Relaxed structures: F-43m HfPdSn(100) on F-43m ZnTe(100)

2 cells of HfPdSn(100) on 2 of ZnTe(100), with [001] along [001]; the film is strained by −3.4% and −3.4% in the plane and +3.8% along its normal. The learned potential PET-MAD placed the film on the substrate, for up to three pairs of terminations. DFT then relaxed up to 6 Å on each side of the interface, with the rest of the substrate held and the rest of the film rigid, and the same atoms of each slab alone.

The interface (14 Hf, 14 Pd, 14 Sn, 12 Te and 12 Zn atoms), relaxed in r2SCAN+rVV10:
66
Lattice="4.303 4.303 0 -4.303 4.303 0 0 0 53.76" pbc="T T F"
Zn -0.003 0.005 7.101
Te 0.002 2.439 7.149
Te 0.004 6.177 7.145
Zn -2.15 2.154 8.74
Zn -2.147 6.455 8.738
Te -2.165 4.304 10.276
Te 2.165 4.303 10.275
Zn 0 0 11.8
Zn 0 4.303 11.8
Te 0 2.151 13.321
Te 0 6.455 13.321
Zn -2.151 2.151 14.843
Zn 2.151 2.151 14.843
Te -2.151 4.303 16.364
Te 2.151 4.303 16.364
Zn 0 0 17.886
Zn 0 4.303 17.886
Te -0.003 2.146 19.405
Te -0.004 6.464 19.406
Zn -2.155 2.162 20.924
Zn 2.147 2.162 20.923
Te -2.188 4.315 22.429
Te 2.176 4.316 22.429
Zn -0.007 4.321 23.815
Pd -0.006 0.013 24.079
Sn -0.007 2.188 25.585
Hf -2.142 4.321 25.61
Hf 2.128 4.321 25.61
Sn -0.007 6.453 25.589
Pd -2.159 2.171 27.253
Pd 2.143 2.171 27.253
Hf -0.008 2.177 28.884
Sn -2.164 4.323 28.886
Sn 2.148 4.323 28.886
Hf -0.008 6.469 28.884
Pd -0.008 0.02 30.517
Pd -0.008 4.323 30.517
Sn -0.007 2.173 32.153
Hf -2.159 4.324 32.153
Hf 2.144 4.324 32.153
Sn -0.007 6.476 32.153
Pd -2.16 2.172 33.787
Pd 2.143 2.172 33.787
Hf -0.007 2.172 35.423
Sn -2.159 4.325 35.423
Sn 2.144 4.325 35.423
Hf -0.007 6.475 35.423
Pd -0.008 0.02 37.057
Pd -0.008 4.323 37.057
Sn -0.007 2.173 38.693
Hf -2.159 4.324 38.693
Hf 2.144 4.324 38.693
Sn -0.007 6.476 38.693
Pd -2.16 2.172 40.327
Pd 2.143 2.172 40.327
Sn -2.159 4.326 41.947
Sn 2.144 4.322 41.947
Hf -0.01 2.171 41.958
Hf -0.005 6.474 41.957
Pd -0.009 0.018 43.57
Pd -0.01 4.324 43.571
Hf -2.158 4.346 45.147
Hf 2.146 4.295 45.144
Sn -0.172 2.171 45.357
Sn 0.158 6.473 45.362
Pd 2.138 2.168 46.674

The strained slab of F-43m HfPdSn(100) alone (14 Hf, 14 Pd and 14 Sn atoms), relaxed in r2SCAN+rVV10:
42
Lattice="4.303 4.303 0 -4.303 4.303 0 0 0 35.84" pbc="T T F"
Pd -0.012 0.029 6.63
Sn -0.012 2.311 7.994
Sn -0.013 6.352 7.994
Hf -2.164 4.331 8.17
Hf 2.139 4.331 8.171
Pd -2.164 2.18 9.769
Pd 2.139 2.179 9.769
Hf -0.012 2.175 11.377
Sn -2.162 4.331 11.394
Sn 2.136 4.331 11.394
Hf -0.013 6.487 11.377
Pd -0.013 0.028 13.015
Pd -0.013 4.331 13.015
Sn -0.011 2.18 14.652
Hf -2.163 4.331 14.651
Hf 2.14 4.331 14.651
Sn -0.011 6.484 14.652
Pd -2.164 2.179 16.286
Pd 2.139 2.179 16.286
Hf -0.012 2.179 17.921
Sn -2.163 4.332 17.922
Sn 2.14 4.332 17.922
Hf -0.012 6.482 17.921
Pd -0.013 0.028 19.556
Pd -0.013 4.331 19.556
Sn -0.011 2.18 21.192
Hf -2.163 4.331 21.192
Hf 2.14 4.331 21.192
Sn -0.011 6.484 21.192
Pd -2.164 2.179 22.826
Pd 2.139 2.179 22.826
Sn -2.163 4.333 24.445
Sn 2.14 4.33 24.445
Hf -0.015 2.178 24.456
Hf -0.009 6.482 24.455
Pd -0.013 0.025 26.069
Pd -0.014 4.331 26.069
Hf 2.141 4.302 27.642
Hf -2.162 4.354 27.646
Sn -0.176 2.179 27.855
Sn 0.154 6.481 27.86
Pd 2.133 2.175 29.173

The interface (14 Hf, 14 Pd, 14 Sn, 12 Te and 12 Zn atoms), relaxed in r2SCAN+rVV10:
66
Lattice="4.303 4.303 0 -4.303 4.303 0 0 0 56" pbc="T T F"
Te 0.006 6.438 7.286
Zn -1.569 6.461 9.213
Zn 1.576 6.464 9.218
Te -2.152 4.312 10.609
Te 2.153 4.307 10.607
Zn 0 0.021 12.148
Zn 0.001 4.281 12.145
Te 0 2.151 13.659
Te 0 6.455 13.659
Zn -2.151 2.151 15.18
Zn 2.151 2.151 15.18
Te -2.151 4.303 16.702
Te 2.151 4.303 16.702
Zn 0 0 18.223
Zn 0 4.303 18.223
Te 0 2.151 19.744
Te 0 6.455 19.744
Zn -2.187 6.366 21.252
Zn 2.19 6.386 21.271
Te -2.017 4.248 22.803
Te 2.208 4.206 22.781
Zn 0.162 5.15 24.143
Zn 0.133 8.015 24.236
Te -0.154 1.842 25.572
Pd -0.262 6.478 26.146
Hf 1.938 6.625 27.565
Hf 1.761 2.323 27.709
Sn 3.992 4.287 27.794
Sn -0.341 4.448 27.843
Pd -2.53 4.545 29.401
Pd 1.875 4.562 29.37
Sn 1.827 2.398 31.002
Hf -0.322 4.546 31.014
Hf 3.971 4.561 31.048
Sn 1.823 6.701 31.002
Pd -0.327 2.396 32.654
Pd -0.327 6.699 32.654
Hf 1.825 2.396 34.289
Sn -0.326 4.548 34.29
Sn 3.977 4.548 34.29
Hf 1.825 6.699 34.289
Pd -2.479 4.547 35.924
Pd 1.824 4.547 35.924
Sn 1.826 2.397 37.56
Hf -0.326 4.547 37.56
Hf 3.977 4.547 37.56
Sn 1.826 6.7 37.56
Pd -0.327 2.396 39.194
Pd -0.327 6.699 39.194
Hf 1.825 2.396 40.83
Sn -0.326 4.548 40.83
Sn 3.977 4.548 40.83
Hf 1.825 6.699 40.83
Pd -2.479 4.547 42.464
Pd 1.824 4.547 42.464
Sn 1.825 2.394 44.083
Hf -0.323 4.546 44.093
Hf 3.974 4.546 44.094
Sn 1.826 6.701 44.084
Pd -0.329 2.396 45.707
Pd -0.327 6.696 45.707
Hf 1.827 2.367 47.28
Hf 1.827 6.721 47.284
Sn -0.16 4.545 47.498
Sn 3.812 4.547 47.494
Pd -2.484 4.543 48.811
